Relaxed crystal structures

In7GaP8 (F-43m), relaxed in r2SCAN+rVV10:
{"group": "F-43m", "cell": {"a": 11.661}, "sites": [["In", "4a", 0, 0, 0], ["In", "24g", 0.0004, 0.25, 0.25], ["Ga", "4b", 0.5, 0.5, 0.5], ["P", "16e", 0.3804, 0.3804, 0.3804], ["P", "16e", 0.875, 0.875, 0.875]]}

CsGaP (Immm), relaxed in r2SCAN+rVV10:
{"group": "Immm", "cell": {"a": 3.834, "b": 9.556, "c": 10.509}, "sites": [["Cs", "4i", 0, 0, 0.1965], ["Ga", "4g", 0, 0.3705, 0], ["P", "4h", 0, 0.2611, 0.5]]}

CsGaP (P21/c), relaxed in r2SCAN+rVV10:
{"group": "P2_1/c", "cell": {"a": 8.752, "b": 5.563, "c": 7.148, "beta": 96.11}, "sites": [["Cs", "4e", 0.3506, 0.4754, 0.2521], ["Ga", "4e", 0.9697, 0.2986, 0.0716], ["P", "4e", 0.1583, 0.9689, 0.1658]]}

CsGaP (Immm), relaxed in r2SCANh:
{"group": "Immm", "cell": {"a": 3.829, "b": 9.69, "c": 10.703}, "sites": [["Cs", "4i", 0, 0, 0.1934], ["Ga", "4g", 0, 0.3714, 0], ["P", "4h", 0, 0.2598, 0.5]]}

In4AsP3 (Amm2), relaxed in r2SCAN+rVV10:
{"group": "Amm2", "cell": {"a": 4.195, "b": 8.392, "c": 11.87}, "sites": [["In", "2a", 0, 0, 0], ["In", "2a", 0, 0, 0.4955], ["In", "4e", 0.5, 0.2456, 0.2438], ["As", "2b", 0.5, 0, 0.8704], ["P", "2b", 0.5, 0, 0.371], ["P", "4d", 0, 0.2493, 0.6208]]}

InAl2P3 (Cc), relaxed in r2SCAN+rVV10:
{"group": "Cc", "cell": {"a": 6.855, "b": 11.89, "c": 6.849, "beta": 109.33}, "sites": [["In", "4a", 0, 0.0863, 0], ["Al", "4a", 0.0003, 0.4172, 1.0001], ["Al", "4a", 0.0007, 0.2536, 0.5007], ["P", "4a", 0.1069, 0.4179, 0.3673], ["P", "4a", 0.1332, 0.2608, 0.8691], ["P", "4a", 0.137, 0.093, 0.3907]]}

Sr3GaP3 (Cmce), relaxed in r2SCAN+rVV10:
{"group": "Cmce", "cell": {"a": 18.733, "b": 6.382, "c": 12.385}, "sites": [["Sr", "8f", 0, 0.1781, 0.1492], ["Sr", "16g", 0.1764, 0.1901, 0.8692], ["Ga", "8d", 0.4138, 0, 0], ["P", "8f", 0, 0.2042, 0.3983], ["P", "16g", 0.1588, 0.2044, 0.6199]]}
